Relaxed structures from a DFT study of these cases:
- RuO4 adsorbed on a full inhibitor layer of 1,2,4-triazole (bound by triazole → C2H2N3* + ½ H2; 5.4 per nm²) on bare Cu(111)
- the reaction RuO4 → RuO3* + O* at a full inhibitor layer of 1,2,4-triazole (bound by triazole → C2H2N3* + ½ H2; 5.4 per nm²) on bare Cu(111)
- the reaction RuO4 → RuO4* (between the inhibitors) at a full inhibitor layer of 1,2,4-triazole (bound by triazole → C2H2N3* + ½ H2; 5.4 per nm²) on bare Cu(111)
- the reaction [C2HN3]H* + RuO4 → [C2HN3]ORuO2(OH)* at a full inhibitor layer of 1,2,4-triazole (bound by triazole → C2H2N3* + ½ H2; 5.4 per nm²) on bare Cu(111)
- RuO4 adsorbed on a full inhibitor layer of 1,2,4-triazole (bound by triazole → C2H2N3* + ½ H2; 5.4 per nm²), less one molecule per cell, on bare Cu(111)
- the reaction RuO4 → RuO3* + O* at a full inhibitor layer of 1,2,4-triazole (bound by triazole → C2H2N3* + ½ H2; 5.4 per nm²), less one molecule per cell, on bare Cu(111)

They can include metastable forms and reference structures, such as a clean host or a free molecule. Learned potentials proposed many of the starting structures, and made any amorphous part.

A slab (C16Cu108H16N24O4Ru), relaxed in r2SCAN+rVV10 with the first 54 atoms held:
169
Lattice="13.0813 0 0 -6.5407 11.3288 0 0 0 27.5" pbc="T T F"
Cu 2.907 0 6
Cu 7.267 0 6
Cu 11.628 0 6
Cu 0.727 1.259 6
Cu 5.087 1.259 6
Cu 9.448 1.259 6
Cu -1.454 2.518 6
Cu 2.907 2.518 6
Cu 7.267 2.518 6
Cu 0.727 3.776 6
Cu 5.087 3.776 6
Cu 9.448 3.776 6
Cu -1.454 5.035 6
Cu 2.907 5.035 6
Cu 7.267 5.035 6
Cu -3.634 6.294 6
Cu 0.727 6.294 6
Cu 5.087 6.294 6
Cu -1.454 7.553 6
Cu 2.907 7.553 6
Cu 7.267 7.553 6
Cu -3.634 8.811 6
Cu 0.727 8.811 6
Cu 5.087 8.811 6
Cu -5.814 10.07 6
Cu -1.453 10.07 6
Cu 2.907 10.07 6
Cu 1.454 0 8.055
Cu 5.814 0 8.055
Cu 10.174 0 8.055
Cu -0.727 1.259 8.055
Cu 3.634 1.259 8.055
Cu 7.994 1.259 8.055
Cu 1.454 2.518 8.055
Cu 5.814 2.518 8.055
Cu 10.174 2.518 8.055
Cu -0.727 3.776 8.055
Cu 3.634 3.776 8.055
Cu 7.994 3.776 8.055
Cu -2.907 5.035 8.055
Cu 1.454 5.035 8.055
Cu 5.814 5.035 8.055
Cu -0.727 6.294 8.055
Cu 3.634 6.294 8.055
Cu 7.994 6.294 8.055
Cu -2.907 7.553 8.055
Cu 1.454 7.553 8.055
Cu 5.814 7.553 8.055
Cu -5.087 8.811 8.055
Cu -0.727 8.811 8.055
Cu 3.634 8.811 8.055
Cu -2.907 10.07 8.055
Cu 1.454 10.07 8.055
Cu 5.814 10.07 8.055
Cu 2.152 1.246 10.111
Cu 6.533 1.254 10.077
Cu 10.893 1.26 10.132
Cu -0.017 2.507 10.139
Cu 4.343 2.523 10.104
Cu 2.172 3.733 10.103
Cu 6.518 3.728 10.141
Cu 0 5.005 10.109
Cu 4.377 5.027 10.122
Cu 8.735 5.023 10.099
Cu -2.19 6.277 10.103
Cu 2.164 6.272 10.095
Cu 6.538 6.266 10.067
Cu 0.007 7.548 10.097
Cu 4.344 7.535 10.139
Cu 8.716 7.53 10.15
Cu -2.205 8.822 10.107
Cu 2.165 8.78 10.107
Cu 6.51 8.762 10.085
Cu -4.371 10.033 10.057
Cu 4.37 10.063 10.126
Cu -2.178 11.3 10.084
Cu 2.171 11.326 10.073
Cu 6.524 11.316 10.06
Cu 8.715 2.508 10.154
Cu 10.89 3.781 10.163
Cu -0.016 10.041 10.154
Cu 5.055 1.225 12.048
Cu 7.275 4.981 12.042
Cu -1.463 7.614 12.036
Cu 7.264 9.999 12.008
Cu -3.664 11.263 12.043
Cu 7.242 0.009 12.081
Cu 9.506 1.184 12.15
Cu 2.922 4.994 12.058
Cu 0.703 6.327 12.117
Cu 7.253 7.48 12.127
Cu 2.884 10.057 12.053
Cu 0.728 1.154 12.154
Cu 2.895 2.376 12.171
Cu 7.179 2.492 12.212
Cu -1.492 2.615 12.175
Cu 0.814 3.688 12.161
Cu 9.393 3.739 12.2
Cu 5.08 3.803 12.244
Cu -1.428 5.108 12.177
Cu 5.132 6.249 12.167
Cu -3.612 6.33 12.194
Cu 2.931 7.457 12.152
Cu -3.701 8.79 12.181
Cu 0.699 8.867 12.226
Cu 5.027 8.88 12.185
Cu 5.129 11.292 12.162
Cu -1.447 10.108 12.264
N 12.568 0.815 13.835
N -0.269 5.447 13.829
N 6.047 7.088 13.838
N 8.794 1.065 13.97
N 7.521 1.597 13.972
N 11.888 2.006 14.026
N 3.546 2.465 14.024
N 0.689 4.452 13.983
N 2.293 7.547 14.002
N 5.476 8.335 14.032
N -3.347 9.293 14.037
N 4.436 3.512 14.126
N 9.248 4.38 14.061
N 9.461 5.741 14.075
N 1.322 8.528 14.071
N -2.123 9.916 14.141
C -0.399 6.005 15.05
C -0.052 0.472 15.057
C 6.417 6.671 15.065
C 8.979 0.554 15.187
C 7.044 1.368 15.202
H 6.919 5.729 15.224
H -1.062 6.835 15.233
C -3.906 9.383 15.247
H -6.004 10.912 15.219
C 3.309 2.059 15.274
C -1.089 2.273 15.32
C 9.168 4.016 15.344
C 1.041 4.498 15.263
C 2.724 7.373 15.251
C 5.537 8.556 15.338
C 4.642 3.669 15.436
C 9.505 6.082 15.365
C 1.258 8.872 15.356
C -2.045 10.322 15.412
H 9.891 0.062 15.489
H 2.642 1.244 15.512
H 6.066 1.693 15.52
H 3.479 6.648 15.518
H -4.87 8.951 15.477
H 9.007 3 15.662
H 1.768 3.834 15.701
H -3.419 7.093 15.7
H 0.596 9.629 15.739
H -1.513 3.156 15.775
H 5.294 4.423 15.846
H 5.132 9.439 15.811
H -1.193 10.851 15.81
N 7.917 0.729 15.986
N -0.388 1.343 15.998
N 0.381 5.44 15.959
N 6.118 7.546 16.017
N 2.115 8.183 16.117
N -3.127 10.008 16.134
N 3.968 2.784 16.183
N 9.327 5.042 16.185
O 3.792 10.163 17.446
O 3.491 7.629 18.6
Ru 3.019 9.245 18.647
O 1.345 9.428 18.596
O 3.53 9.857 20.127

A slab (C16Cu108H16N24O4Ru), relaxed in r2SCAN+rVV10 with the first 54 atoms held:
169
Lattice="13.0813 0 0 -6.5407 11.3288 0 0 0 27.5" pbc="T T F"
Cu 2.907 0 6
Cu 7.267 0 6
Cu 11.628 0 6
Cu 0.727 1.259 6
Cu 5.087 1.259 6
Cu 9.448 1.259 6
Cu -1.454 2.518 6
Cu 2.907 2.518 6
Cu 7.267 2.518 6
Cu 0.727 3.776 6
Cu 5.087 3.776 6
Cu 9.448 3.776 6
Cu -1.454 5.035 6
Cu 2.907 5.035 6
Cu 7.267 5.035 6
Cu -3.634 6.294 6
Cu 0.727 6.294 6
Cu 5.087 6.294 6
Cu -1.454 7.553 6
Cu 2.907 7.553 6
Cu 7.267 7.553 6
Cu -3.634 8.811 6
Cu 0.727 8.811 6
Cu 5.087 8.811 6
Cu -5.814 10.07 6
Cu -1.453 10.07 6
Cu 2.907 10.07 6
Cu 1.454 0 8.055
Cu 5.814 0 8.055
Cu 10.174 0 8.055
Cu -0.727 1.259 8.055
Cu 3.634 1.259 8.055
Cu 7.994 1.259 8.055
Cu 1.454 2.518 8.055
Cu 5.814 2.518 8.055
Cu 10.174 2.518 8.055
Cu -0.727 3.776 8.055
Cu 3.634 3.776 8.055
Cu 7.994 3.776 8.055
Cu -2.907 5.035 8.055
Cu 1.454 5.035 8.055
Cu 5.814 5.035 8.055
Cu -0.727 6.294 8.055
Cu 3.634 6.294 8.055
Cu 7.994 6.294 8.055
Cu -2.907 7.553 8.055
Cu 1.454 7.553 8.055
Cu 5.814 7.553 8.055
Cu -5.087 8.811 8.055
Cu -0.727 8.811 8.055
Cu 3.634 8.811 8.055
Cu -2.907 10.07 8.055
Cu 1.454 10.07 8.055
Cu 5.814 10.07 8.055
Cu 2.152 1.246 10.113
Cu 6.53 1.253 10.075
Cu 10.895 1.261 10.128
Cu -0.016 2.506 10.138
Cu 4.344 2.523 10.103
Cu 8.715 2.509 10.15
Cu 2.173 3.733 10.103
Cu 6.519 3.73 10.14
Cu 0.001 5.006 10.111
Cu 4.378 5.027 10.122
Cu 8.735 5.024 10.099
Cu -2.189 6.278 10.104
Cu 2.163 6.271 10.093
Cu 6.54 6.267 10.069
Cu 0.008 7.548 10.099
Cu 4.345 7.537 10.137
Cu -2.204 8.822 10.108
Cu 2.165 8.78 10.107
Cu 6.511 8.762 10.088
Cu -4.372 10.034 10.056
Cu 4.369 10.064 10.126
Cu -2.179 11.298 10.087
Cu 2.168 11.327 10.076
Cu 6.524 11.316 10.061
Cu 10.89 3.783 10.163
Cu 8.715 7.53 10.152
Cu -0.016 10.043 10.161
Cu 5.049 1.224 12.047
Cu 7.275 4.981 12.045
Cu -1.46 7.616 12.037
Cu 7.261 10 12.008
Cu -3.666 11.262 12.046
Cu 7.235 0.014 12.092
Cu 9.515 1.188 12.143
Cu 2.925 4.993 12.056
Cu 0.706 6.326 12.123
Cu 2.936 7.454 12.145
Cu 7.256 7.477 12.136
Cu 2.882 10.06 12.054
Cu 0.727 1.153 12.16
Cu 2.894 2.378 12.171
Cu 7.179 2.49 12.2
Cu -1.491 2.62 12.171
Cu 0.817 3.687 12.157
Cu 9.39 3.74 12.199
Cu 5.082 3.807 12.246
Cu -1.425 5.11 12.179
Cu -3.604 6.331 12.194
Cu 5.133 6.255 12.166
Cu -3.701 8.792 12.173
Cu 0.702 8.869 12.227
Cu 5.022 8.882 12.186
Cu 5.129 11.294 12.158
Cu -1.449 10.105 12.279
N 12.559 0.817 13.84
N -0.262 5.435 13.834
N 6.091 7.133 13.841
N 7.511 1.536 13.936
N 8.807 1.062 13.965
N 11.878 2.008 14.019
N 3.562 2.448 14.02
N 0.685 4.431 13.984
N 2.281 7.514 13.988
N 5.47 8.355 14.041
N -3.368 9.304 14.028
N 4.459 3.488 14.129
N 9.204 4.386 14.058
N 9.454 5.74 14.076
N 1.331 8.514 14.066
N -2.13 9.893 14.162
C -0.102 0.462 15.074
C -0.406 5.971 15.063
C 6.399 6.686 15.074
C 8.989 0.57 15.188
C 7.02 1.296 15.161
H 6.918 5.752 15.233
C 2.69 7.303 15.241
C -3.938 9.368 15.233
H -6.066 10.896 15.249
C 3.325 2.032 15.267
C -1.14 2.265 15.317
C 9.098 4.024 15.341
C 1.016 4.449 15.27
H -1.065 6.804 15.252
C 4.668 3.633 15.44
C 9.496 6.079 15.366
C 5.447 8.534 15.355
C 1.256 8.829 15.357
H -4.915 8.951 15.438
C -2.055 10.255 15.447
H 9.916 0.123 15.515
H 2.653 1.219 15.499
H 6.021 1.579 15.454
H 3.427 6.556 15.497
H 8.903 3.013 15.657
H 1.733 3.771 15.706
H -3.403 7.086 15.705
H 0.606 9.594 15.748
H -1.575 3.147 15.765
H 4.99 9.389 15.833
H 5.328 4.379 15.855
H -1.196 10.746 15.876
N 7.904 0.705 15.966
N -0.465 1.327 16.01
N 0.354 5.383 15.974
N 6.02 7.519 16.035
N 2.086 8.106 16.117
N -3.153 9.942 16.148
N 3.99 2.747 16.181
N 9.278 5.045 16.184
O 3.618 10.215 17.493
O 0.989 9.678 18.279
Ru 2.619 9.53 18.683
O 3.039 7.93 18.981
O 2.866 10.392 20.104

A slab (C16Cu108H16N24O4Ru), relaxed in r2SCAN+rVV10 with the first 54 atoms held:
169
Lattice="13.0813 0 0 -6.5407 11.3288 0 0 0 27.5" pbc="T T F"
Cu 2.907 0 6
Cu 7.267 0 6
Cu 11.628 0 6
Cu 0.727 1.259 6
Cu 5.087 1.259 6
Cu 9.448 1.259 6
Cu -1.454 2.518 6
Cu 2.907 2.518 6
Cu 7.267 2.518 6
Cu 0.727 3.776 6
Cu 5.087 3.776 6
Cu 9.448 3.776 6
Cu -1.454 5.035 6
Cu 2.907 5.035 6
Cu 7.267 5.035 6
Cu -3.634 6.294 6
Cu 0.727 6.294 6
Cu 5.087 6.294 6
Cu -1.454 7.553 6
Cu 2.907 7.553 6
Cu 7.267 7.553 6
Cu -3.634 8.811 6
Cu 0.727 8.811 6
Cu 5.087 8.811 6
Cu -5.814 10.07 6
Cu -1.453 10.07 6
Cu 2.907 10.07 6
Cu 1.454 0 8.055
Cu 5.814 0 8.055
Cu 10.174 0 8.055
Cu -0.727 1.259 8.055
Cu 3.634 1.259 8.055
Cu 7.994 1.259 8.055
Cu 1.454 2.518 8.055
Cu 5.814 2.518 8.055
Cu 10.174 2.518 8.055
Cu -0.727 3.776 8.055
Cu 3.634 3.776 8.055
Cu 7.994 3.776 8.055
Cu -2.907 5.035 8.055
Cu 1.454 5.035 8.055
Cu 5.814 5.035 8.055
Cu -0.727 6.294 8.055
Cu 3.634 6.294 8.055
Cu 7.994 6.294 8.055
Cu -2.907 7.553 8.055
Cu 1.454 7.553 8.055
Cu 5.814 7.553 8.055
Cu -5.087 8.811 8.055
Cu -0.727 8.811 8.055
Cu 3.634 8.811 8.055
Cu -2.907 10.07 8.055
Cu 1.454 10.07 8.055
Cu 5.814 10.07 8.055
Cu 6.517 1.239 10.121
Cu 2.172 1.271 10.075
Cu 10.902 1.257 10.123
Cu -0.029 2.547 10.092
Cu 8.708 2.496 10.126
Cu 2.17 3.757 10.075
Cu -0.044 5.028 10.086
Cu 4.386 5.005 10.084
Cu -2.2 6.26 10.123
Cu 2.179 6.293 10.09
Cu 6.556 6.26 10.109
Cu 0.006 7.535 10.094
Cu 4.334 7.529 10.091
Cu 8.728 7.529 10.096
Cu -2.188 8.802 10.078
Cu 6.513 8.785 10.063
Cu -4.362 10.058 10.069
Cu 0.014 10.059 10.122
Cu -2.185 11.318 10.118
Cu 2.186 11.303 10.133
Cu 6.519 11.317 10.065
Cu 4.365 2.493 10.172
Cu 6.538 3.747 10.174
Cu 10.872 3.75 10.181
Cu 8.711 5.022 10.159
Cu 2.189 8.788 10.156
Cu 4.343 10.05 10.154
Cu 0.675 1.285 12.024
Cu 2.947 5.026 12.018
Cu 2.775 0.037 12.056
Cu 9.541 1.22 12.122
Cu 0.749 3.797 12.107
Cu 0.735 6.253 12.093
Cu 5.113 6.275 12.09
Cu -1.432 7.496 12.075
Cu 7.277 7.504 12.095
Cu 0.689 8.749 12.147
Cu -3.603 8.844 12.137
Cu 5.076 8.75 12.126
Cu -1.458 10.068 12.113
Cu 7.207 10.107 12.055
Cu 5.09 11.234 12.142
Cu 2.824 2.514 12.16
Cu 7.191 2.469 12.168
Cu -1.417 2.553 12.237
Cu 9.419 3.725 12.196
Cu 5.079 3.786 12.23
Cu -1.547 5.04 12.21
Cu 7.213 5.043 12.229
Cu 9.44 6.302 12.215
Cu 2.862 7.456 12.245
Cu 2.912 10.036 12.242
Cu 0.69 11.314 12.155
Cu 5.037 1.196 12.25
O 7.884 8.861 13.244
O -1.928 8.728 13.489
N 0.58 4.988 13.756
N 5 7.63 13.785
N 7.549 1.421 13.857
N 3.096 0.153 13.977
N 12.006 0.429 13.984
N 8.913 1.228 13.966
N -0.941 1.798 14.04
N 3.202 2.986 14.025
N 8.891 4.093 14.035
O -3.457 6.797 14.039
N 1.142 8.949 14.018
N 4.464 0.35 14.119
N 4.348 3.747 14.075
N 7.727 4.818 14.123
N -0.769 5.114 14.057
N 3.732 7.185 14.128
N 2.31 9.667 14.101
C 1.23 5.18 14.917
C 5.684 7.736 14.94
H 6.718 8.052 14.944
C -3.803 10.62 14.906
H 2.302 5.137 14.977
H -4.814 10.285 15.048
C 7.119 1.607 15.125
Ru -2.798 8.096 15.088
C -1.705 10.882 15.107
C 5.859 11.301 15.173
C 9.179 1.282 15.259
C -0.476 2.054 15.27
C 2.885 2.72 15.292
C 9.426 4.116 15.252
C 0.812 8.632 15.273
H 6.091 1.826 15.359
C 4.619 3.891 15.377
C 7.674 5.232 15.394
C -0.809 5.368 15.36
C 2.592 9.726 15.403
H 5.856 10.25 15.42
H -0.689 10.766 15.448
H 10.342 3.601 15.481
C 3.766 7.06 15.454
H -0.066 8.06 15.526
H 2.034 2.121 15.572
H -0.264 3.049 15.626
N -2.745 10.185 15.626
H 10.17 1.164 15.664
H 5.473 4.432 15.742
H 6.882 5.848 15.785
H 3.474 10.204 15.792
N 0.412 5.413 15.931
H -1.723 5.507 15.909
N -0.308 0.95 16.006
N 8.092 1.51 16.016
N 4.955 7.393 15.992
N 8.701 4.806 16.13
H 2.92 6.761 16.051
N 3.737 3.268 16.164
N 1.685 9.107 16.164
O -2.226 7.585 16.56

A slab (C16Cu108H16N24O4Ru, net moment 1 μB), relaxed in r2SCAN+rVV10 with the first 54 atoms held:
169
Lattice="13.0813 0 0 -6.5407 11.3288 0 0 0 27.5" pbc="T T F"
Cu 2.907 0 6
Cu 7.267 0 6
Cu 11.628 0 6
Cu 0.727 1.259 6
Cu 5.087 1.259 6
Cu 9.448 1.259 6
Cu -1.454 2.518 6
Cu 2.907 2.518 6
Cu 7.267 2.518 6
Cu 0.727 3.776 6
Cu 5.087 3.776 6
Cu 9.448 3.776 6
Cu -1.454 5.035 6
Cu 2.907 5.035 6
Cu 7.267 5.035 6
Cu -3.634 6.294 6
Cu 0.727 6.294 6
Cu 5.087 6.294 6
Cu -1.454 7.553 6
Cu 2.907 7.553 6
Cu 7.267 7.553 6
Cu -3.634 8.811 6
Cu 0.727 8.811 6
Cu 5.087 8.811 6
Cu -5.814 10.07 6
Cu -1.453 10.07 6
Cu 2.907 10.07 6
Cu 1.454 0 8.055
Cu 5.814 0 8.055
Cu 10.174 0 8.055
Cu -0.727 1.259 8.055
Cu 3.634 1.259 8.055
Cu 7.994 1.259 8.055
Cu 1.454 2.518 8.055
Cu 5.814 2.518 8.055
Cu 10.174 2.518 8.055
Cu -0.727 3.776 8.055
Cu 3.634 3.776 8.055
Cu 7.994 3.776 8.055
Cu -2.907 5.035 8.055
Cu 1.454 5.035 8.055
Cu 5.814 5.035 8.055
Cu -0.727 6.294 8.055
Cu 3.634 6.294 8.055
Cu 7.994 6.294 8.055
Cu -2.907 7.553 8.055
Cu 1.454 7.553 8.055
Cu 5.814 7.553 8.055
Cu -5.087 8.811 8.055
Cu -0.727 8.811 8.055
Cu 3.634 8.811 8.055
Cu -2.907 10.07 8.055
Cu 1.454 10.07 8.055
Cu 5.814 10.07 8.055
Cu 6.515 1.24 10.119
Cu 2.17 1.272 10.072
Cu 10.901 1.256 10.123
Cu -0.031 2.546 10.091
Cu 8.707 2.496 10.127
Cu 2.167 3.757 10.074
Cu -0.045 5.027 10.084
Cu 4.383 5.004 10.082
Cu -2.202 6.262 10.122
Cu 2.176 6.293 10.089
Cu 6.553 6.261 10.108
Cu 0.004 7.535 10.094
Cu 4.332 7.529 10.089
Cu 8.727 7.527 10.096
Cu -2.187 8.805 10.075
Cu 6.511 8.785 10.064
Cu -4.365 10.059 10.066
Cu 0.012 10.059 10.121
Cu -2.186 11.318 10.118
Cu 2.186 11.303 10.13
Cu 6.519 11.313 10.067
Cu 4.363 2.494 10.172
Cu 6.536 3.748 10.173
Cu 10.87 3.75 10.179
Cu 8.71 5.021 10.16
Cu 2.187 8.788 10.156
Cu 4.341 10.051 10.154
Cu 0.672 1.282 12.021
Cu 2.943 5.026 12.017
Cu 2.773 0.038 12.052
Cu 9.539 1.219 12.123
Cu 0.746 3.797 12.107
Cu 0.731 6.253 12.092
Cu 5.107 6.274 12.087
Cu -1.435 7.502 12.073
Cu 7.272 7.503 12.097
Cu -3.603 8.846 12.118
Cu 0.688 8.751 12.148
Cu 5.074 8.751 12.123
Cu -1.454 10.072 12.118
Cu 7.209 10.101 12.063
Cu 5.093 11.234 12.143
Cu 0.695 11.315 12.147
Cu 5.04 1.198 12.248
Cu 2.821 2.514 12.158
Cu 7.19 2.47 12.167
Cu -1.419 2.554 12.236
Cu 9.418 3.727 12.199
Cu 5.075 3.785 12.232
Cu -1.55 5.043 12.203
Cu 7.208 5.044 12.224
Cu 9.435 6.305 12.218
Cu 2.859 7.455 12.244
Cu 2.912 10.036 12.242
O 7.899 8.851 13.247
O -1.935 8.726 13.491
N 0.567 4.987 13.754
N 4.994 7.651 13.79
N 7.55 1.442 13.863
N 3.108 0.146 13.967
N 12.008 0.435 13.984
N 8.911 1.234 13.967
N -0.951 1.805 14.042
N 3.195 2.982 14.023
N 8.889 4.097 14.039
N 1.137 8.956 14.019
N 4.474 0.347 14.105
N 4.341 3.742 14.079
N 7.725 4.824 14.113
N -0.782 5.12 14.052
O -3.452 6.78 14.07
N 3.732 7.188 14.125
N 2.309 9.668 14.1
C 1.216 5.178 14.916
C 5.674 7.756 14.946
C -3.789 10.631 14.912
H 2.288 5.129 14.978
H 6.705 8.081 14.954
C 7.123 1.621 15.132
Ru -2.811 8.095 15.088
H -4.801 10.301 15.062
C -1.695 10.9 15.112
C 5.862 11.309 15.173
C 9.179 1.273 15.26
C -0.491 2.063 15.272
C 2.874 2.713 15.288
C 9.406 4.117 15.264
C 0.812 8.635 15.275
H 6.098 1.848 15.37
C 4.608 3.882 15.382
C 7.654 5.236 15.384
C -0.822 5.378 15.355
C 2.597 9.721 15.4
H 5.866 10.258 15.419
H 10.319 3.601 15.505
C 3.763 7.053 15.45
H -0.066 8.064 15.531
H -0.678 10.791 15.454
H 2.022 2.112 15.563
H -0.289 3.06 15.631
N -2.733 10.214 15.645
H 10.17 1.143 15.663
H 5.461 4.423 15.751
H 6.858 5.855 15.763
H 3.484 10.193 15.787
N 0.398 5.418 15.928
H -1.737 5.524 15.901
N -0.316 0.96 16.008
N 8.097 1.506 16.021
H 2.919 6.742 16.043
N 4.946 7.396 15.994
N 8.67 4.807 16.133
N 3.723 3.258 16.164
N 1.69 9.103 16.164
O -2.227 7.614 16.57

A slab (C16Cu108H16N24O4Ru), relaxed in r2SCAN+rVV10 with the first 54 atoms held:
169
Lattice="13.0813 0 0 -6.5407 11.3288 0 0 0 27.5" pbc="T T F"
Cu 2.907 0 6
Cu 7.267 0 6
Cu 11.628 0 6
Cu 0.727 1.259 6
Cu 5.087 1.259 6
Cu 9.448 1.259 6
Cu -1.454 2.518 6
Cu 2.907 2.518 6
Cu 7.267 2.518 6
Cu 0.727 3.776 6
Cu 5.087 3.776 6
Cu 9.448 3.776 6
Cu -1.454 5.035 6
Cu 2.907 5.035 6
Cu 7.267 5.035 6
Cu -3.634 6.294 6
Cu 0.727 6.294 6
Cu 5.087 6.294 6
Cu -1.454 7.553 6
Cu 2.907 7.553 6
Cu 7.267 7.553 6
Cu -3.634 8.811 6
Cu 0.727 8.811 6
Cu 5.087 8.811 6
Cu -5.814 10.07 6
Cu -1.453 10.07 6
Cu 2.907 10.07 6
Cu 1.454 0 8.055
Cu 5.814 0 8.055
Cu 10.174 0 8.055
Cu -0.727 1.259 8.055
Cu 3.634 1.259 8.055
Cu 7.994 1.259 8.055
Cu 1.454 2.518 8.055
Cu 5.814 2.518 8.055
Cu 10.174 2.518 8.055
Cu -0.727 3.776 8.055
Cu 3.634 3.776 8.055
Cu 7.994 3.776 8.055
Cu -2.907 5.035 8.055
Cu 1.454 5.035 8.055
Cu 5.814 5.035 8.055
Cu -0.727 6.294 8.055
Cu 3.634 6.294 8.055
Cu 7.994 6.294 8.055
Cu -2.907 7.553 8.055
Cu 1.454 7.553 8.055
Cu 5.814 7.553 8.055
Cu -5.087 8.811 8.055
Cu -0.727 8.811 8.055
Cu 3.634 8.811 8.055
Cu -2.907 10.07 8.055
Cu 1.454 10.07 8.055
Cu 5.814 10.07 8.055
Cu 8.711 0.001 10.063
Cu 2.162 1.248 10.117
Cu 6.533 1.255 10.07
Cu 10.876 1.282 10.116
Cu 4.348 2.524 10.105
Cu 8.709 2.517 10.149
Cu 2.173 3.728 10.109
Cu 6.518 3.746 10.126
Cu 0.004 5.002 10.111
Cu 4.376 5.036 10.115
Cu 8.743 5.023 10.102
Cu -2.186 6.272 10.106
Cu 2.159 6.267 10.092
Cu 6.542 6.275 10.076
Cu 0.009 7.545 10.108
Cu 4.345 7.533 10.127
Cu -2.206 8.816 10.109
Cu 2.158 8.778 10.113
Cu 6.52 8.766 10.086
Cu -4.375 10.032 10.065
Cu 4.353 10.052 10.072
Cu -2.175 11.295 10.084
Cu 6.535 11.327 10.066
Cu -0.017 2.499 10.157
Cu 10.899 3.769 10.196
Cu 8.715 7.527 10.159
Cu -0.015 10.028 10.167
Cu 5.066 1.216 12.048
Cu 7.291 5.002 12.047
Cu -1.458 7.609 12.041
Cu 7.237 10.026 12.03
Cu 2.877 10.065 12.042
Cu -3.641 11.255 12.043
Cu 5.077 11.326 12.043
Cu 7.252 0.002 12.064
Cu 2.922 4.997 12.057
Cu 0.701 6.325 12.136
Cu 2.931 7.46 12.127
Cu 5.012 8.92 12.124
Cu 0.76 1.144 12.18
Cu 9.474 1.194 12.165
Cu 2.928 2.384 12.185
Cu 7.164 2.524 12.164
Cu 11.599 2.527 12.244
Cu 0.82 3.686 12.16
Cu 9.41 3.734 12.215
Cu 5.085 3.834 12.212
Cu -1.421 5.075 12.179
Cu -3.593 6.329 12.201
Cu 5.141 6.271 12.176
Cu 7.257 7.49 12.156
Cu -3.713 8.795 12.179
Cu 0.716 8.863 12.297
Cu -1.43 10.092 12.273
N -0.227 5.465 13.815
N 8.637 1.057 13.941
N 7.429 1.728 13.946
N 6.044 7.177 13.862
N 5.399 8.408 13.938
N 0.141 1.237 14.042
N 3.607 2.517 14.045
N 0.63 4.389 13.998
N 2.307 7.443 13.972
N -3.357 9.301 14.032
N -1.032 1.957 14.115
N 4.44 3.613 14.089
N 9.176 4.393 14.069
N 9.47 5.739 14.082
N -2.102 9.86 14.143
N 1.374 8.444 14.155
C 8.67 0.364 15.081
C 6.842 1.388 15.096
C -0.438 5.965 15.05
C 6.367 6.879 15.136
C 0.305 0.672 15.229
H -1.051 6.837 15.217
C 2.792 7.164 15.182
C 5.371 8.729 15.236
C -3.912 9.404 15.242
C 11.597 1.788 15.349
C 3.405 2.166 15.318
C 0.847 4.332 15.306
H 3.54 6.403 15.343
H 2.954 11.042 15.328
H 5.881 1.768 15.401
C 4.646 3.851 15.387
C 9 4.056 15.352
H 6.916 5.987 15.399
C 9.468 6.094 15.368
C -2.002 10.247 15.418
H 1.116 0.006 15.477
C 1.384 8.69 15.468
H -4.9 9.026 15.469
H 2.814 1.313 15.607
O 4.835 9.851 15.621
H 10.694 2.23 15.73
H 8.727 3.063 15.671
H 5.266 4.655 15.748
H -3.411 7.099 15.701
N 7.58 0.551 15.832
H 1.477 3.589 15.767
H -1.117 10.717 15.821
H 0.764 9.438 15.933
N 0.198 5.29 15.993
N 5.976 7.798 16.01
N 12.4 0.993 16.077
N 2.26 7.926 16.138
N -3.103 9.982 16.134
N 4.023 2.975 16.184
N 9.178 5.08 16.189
Ru 5.047 10.668 17.408
O 10.345 0.431 17.724
H 3.862 8.604 17.687
O 6.621 10.512 17.969
O 4.278 9.216 18.319
